Relaxed crystal structures

RbLaTi2O6 (Amm2), relaxed in PBEsol:
{"group": "Amm2", "cell": {"a": 7.79, "b": 5.558, "c": 5.572}, "sites": [["La", "2a", 0, 0, 0.015], ["Rb", "2b", 0.5, 0, 0.0049], ["Ti", "4c", 0.2535, 0, 0.5145], ["O", "2a", 0, 0, 0.4825], ["O", "2b", 0.5, 0, 0.4987], ["O", "8f", 0.2253, 0.2519, 0.2431]]}

RbLaTi2O6 (Pmm2), relaxed in r2SCAN:
{"group": "Pmm2", "cell": {"a": 7.813, "b": 3.927, "c": 4.013}, "sites": [["La", "1a", 0, 0, 0.02], ["Rb", "1c", 0.5, 0, -0.0004], ["Ti", "2f", 0.254, 0.5, 0.5155], ["O", "1b", 0, 0.5, 0.459], ["O", "1d", 0.5, 0.5, 0.4906], ["O", "2e", 0.2269, 0, 0.4822], ["O", "2f", 0.2253, 0.5, 0.9724]]}
